Relaxed surfaces of Nb5S4 (I4/m)

Miller indices refer to the conventional cell with roughly a = 9.7 Å, c = 3.3 Å. A slab's termination, or an adsorbate's site, needn't be the most stable one. Unless it was free, the lattice is the bulk crystal's, which may come from another functional.

A (110) slab (10 Nb and 8 S atoms), relaxed in r2SCAN:
18
Lattice="3.332 0 0 1.666 6.8337 0 0 0 26.1831" pbc="T T F"
S 1.665 5.557 7.355
Nb 1.666 0.608 7.669
S 3.331 2.433 8.098
Nb 3.331 4.657 9.148
Nb 3.331 0.024 9.692
Nb 1.666 2.267 10.12
S 1.666 4.595 11.083
S 3.332 1.507 11.932
Nb 3.332 6.403 11.972
Nb 3.332 0.431 14.211
S 3.332 5.326 14.251
S 1.666 2.238 15.1
Nb 1.666 4.566 16.064
Nb 3.332 6.809 16.491
Nb 3.333 2.177 17.036
S 3.333 4.401 18.085
Nb 1.666 6.226 18.514
S 1.667 1.277 18.828

A (110) slab with H added as an adsorbate (1 H, 20 Nb and 16 S atoms), relaxed in r2SCAN with the first 18 atoms held:
37
Lattice="6.6639 0 0 1.666 6.8337 0 0 0 26.1831" pbc="T T F"
S 1.665 5.557 6.105
S 4.997 5.557 6.105
Nb 1.666 0.608 6.419
Nb 4.998 0.608 6.419
S 3.331 2.433 6.848
S 6.663 2.433 6.848
Nb 3.331 4.657 7.898
Nb 6.663 4.657 7.898
Nb 3.331 0.024 8.442
Nb 6.663 0.024 8.442
Nb 1.666 2.267 8.87
Nb 4.998 2.267 8.87
S 1.666 4.595 9.833
S 4.998 4.595 9.833
S 3.332 1.507 10.682
S 6.664 1.507 10.682
Nb 3.332 6.403 10.722
Nb 6.664 6.403 10.722
Nb 3.345 0.496 12.98
Nb 6.654 0.494 12.979
S 3.33 5.392 12.994
S 6.668 5.384 12.99
S 1.671 2.31 13.834
S 4.997 2.296 13.829
Nb 1.66 4.629 14.792
Nb 5.012 4.631 14.796
Nb 5.005 0.026 15.281
Nb 1.667 0.058 15.26
Nb 6.649 2.318 15.74
Nb 3.342 2.273 15.773
S 3.332 4.504 16.743
S 6.666 4.587 16.792
Nb 4.888 6.365 17.307
Nb 1.79 6.346 17.442
S 1.65 1.475 17.542
S 5.015 1.324 17.568
H 1.87 5.468 19.025

A (110) slab with H added as an adsorbate (1 H, 20 Nb and 16 S atoms), relaxed in r2SCAN with the first 18 atoms held:
37
Lattice="6.6639 0 0 1.666 6.8337 0 0 0 26.1831" pbc="T T F"
S 1.665 5.557 6.105
S 4.997 5.557 6.105
Nb 1.666 0.608 6.419
Nb 4.998 0.608 6.419
S 3.331 2.433 6.848
S 6.663 2.433 6.848
Nb 3.331 4.657 7.898
Nb 6.663 4.657 7.898
Nb 3.331 0.024 8.442
Nb 6.663 0.024 8.442
Nb 1.666 2.267 8.87
Nb 4.998 2.267 8.87
S 1.666 4.595 9.833
S 4.998 4.595 9.833
S 3.332 1.507 10.682
S 6.664 1.507 10.682
Nb 3.332 6.403 10.722
Nb 6.664 6.403 10.722
Nb 3.39 0.49 12.988
Nb 6.607 0.493 12.992
S 3.332 5.399 12.999
S 6.666 5.353 12.989
S 4.997 2.309 13.779
S 1.663 2.298 13.858
Nb 1.689 4.624 14.813
Nb 4.968 4.612 14.789
Nb 1.66 0.068 15.246
Nb 6.665 6.812 15.255
Nb 3.393 2.217 15.76
Nb 6.597 2.264 15.769
S 3.355 4.4 16.743
S 6.651 4.614 16.824
Nb 1.926 6.3 17.416
Nb 4.729 6.307 17.441
S 1.655 1.568 17.5
S 5.002 1.185 17.568
H 3.324 6.057 18.863

A (110) slab (20 Nb and 16 S atoms), relaxed in r2SCAN with the first 18 atoms held:
36
Lattice="6.6639 0 0 1.666 6.8337 0 0 0 26.1831" pbc="T T F"
S 1.665 5.557 6.105
S 4.997 5.557 6.105
Nb 1.666 0.608 6.419
Nb 4.998 0.608 6.419
S 3.331 2.433 6.848
S 6.663 2.433 6.848
Nb 3.331 4.657 7.898
Nb 6.663 4.657 7.898
Nb 3.331 0.024 8.442
Nb 6.663 0.024 8.442
Nb 1.666 2.267 8.87
Nb 4.998 2.267 8.87
S 1.666 4.595 9.833
S 4.998 4.595 9.833
S 3.332 1.507 10.682
S 6.664 1.507 10.682
Nb 3.332 6.403 10.722
Nb 6.664 6.403 10.722
Nb 3.335 0.425 12.959
Nb 6.663 0.425 12.958
S 3.334 5.328 13.001
S 6.666 5.324 13.005
S 1.667 2.239 13.855
S 4.999 2.236 13.853
Nb 1.674 4.566 14.827
Nb 4.992 4.567 14.826
Nb 3.332 6.816 15.238
Nb 6.665 6.807 15.243
Nb 3.336 2.175 15.788
Nb 6.659 2.179 15.788
S 6.663 4.402 16.846
S 3.333 4.385 16.858
Nb 1.682 6.218 17.261
Nb 4.984 6.218 17.261
S 1.665 1.282 17.584
S 5 1.264 17.583
